Relaxed crystal structures

Ce4Rh12Si (Im-3m), relaxed in r2SCAN:
{"group": "Im-3m", "cell": {"a": 8.244}, "sites": [["Ce", "8c", 0.25, 0.25, 0.25], ["Rh", "12d", 0.25, 0, 0.5], ["Rh", "12e", 0.2789, 0, 0], ["Si", "2a", 0, 0, 0]]}

Y4Rh7Ge6 (Im-3m), relaxed in r2SCAN:
{"group": "Im-3m", "cell": {"a": 8.357}, "sites": [["Y", "8c", 0.25, 0.25, 0.25], ["Rh", "12d", 0.25, 0, 0.5], ["Ge", "12e", 0.3234, 0, 0], ["Rh", "2a", 0, 0, 0]]}

Sc4Rh7Si6 (Im-3m), relaxed in r2SCAN:
{"group": "Im-3m", "cell": {"a": 8.002}, "sites": [["Sc", "8c", 0.25, 0.25, 0.25], ["Rh", "12d", 0.25, 0, 0.5], ["Si", "12e", 0.3215, 0, 0], ["Rh", "2a", 0, 0, 0]]}

Hf4Rh7Si6 (Im-3m), relaxed in r2SCAN:
{"group": "Im-3m", "cell": {"a": 7.996}, "sites": [["Hf", "8c", 0.25, 0.25, 0.25], ["Rh", "12d", 0.25, 0, 0.5], ["Si", "12e", 0.32, 0, 0], ["Rh", "2a", 0, 0, 0]]}

Sc5Rh6Si6 (Im-3m), relaxed in r2SCAN:
{"group": "Im-3m", "cell": {"a": 8.194}, "sites": [["Sc", "8c", 0.25, 0.25, 0.25], ["Rh", "12d", 0.25, 0, 0.5], ["Si", "12e", 0.3398, 0, 0], ["Sc", "2a", 0, 0, 0]]}

Sc4Rh7Al6 (Im-3m), relaxed in r2SCAN:
{"group": "Im-3m", "cell": {"a": 8.15}, "sites": [["Sc", "8c", 0.25, 0.25, 0.25], ["Rh", "12d", 0.25, 0, 0.5], ["Al", "12e", 0.3131, 0, 0], ["Rh", "2a", 0, 0, 0]]}

Zr4Rh7Si6 (Im-3m), relaxed in r2SCAN:
{"group": "Im-3m", "cell": {"a": 8.035}, "sites": [["Zr", "8c", 0.25, 0.25, 0.25], ["Rh", "12d", 0.25, 0, 0.5], ["Si", "12e", 0.3215, 0, 0], ["Rh", "2a", 0, 0, 0]]}

Sc4Rh7Si6 (I4/mmm), relaxed in r2SCAN:
{"group": "I4/mmm", "cell": {"a": 3.923, "c": 34.832}, "sites": [["Rh", "2a", 0, 0, 0], ["Sc", "4e", 0, 0, 0.4554], ["Si", "4e", 0, 0, 0.069], ["Rh", "8g", 0, 0.5, 0.1083], ["Si", "4e", 0, 0, 0.3542], ["Sc", "4e", 0, 0, 0.1798], ["Si", "4e", 0, 0, 0.2873], ["Rh", "4d", 0, 0.5, 0.25]]}
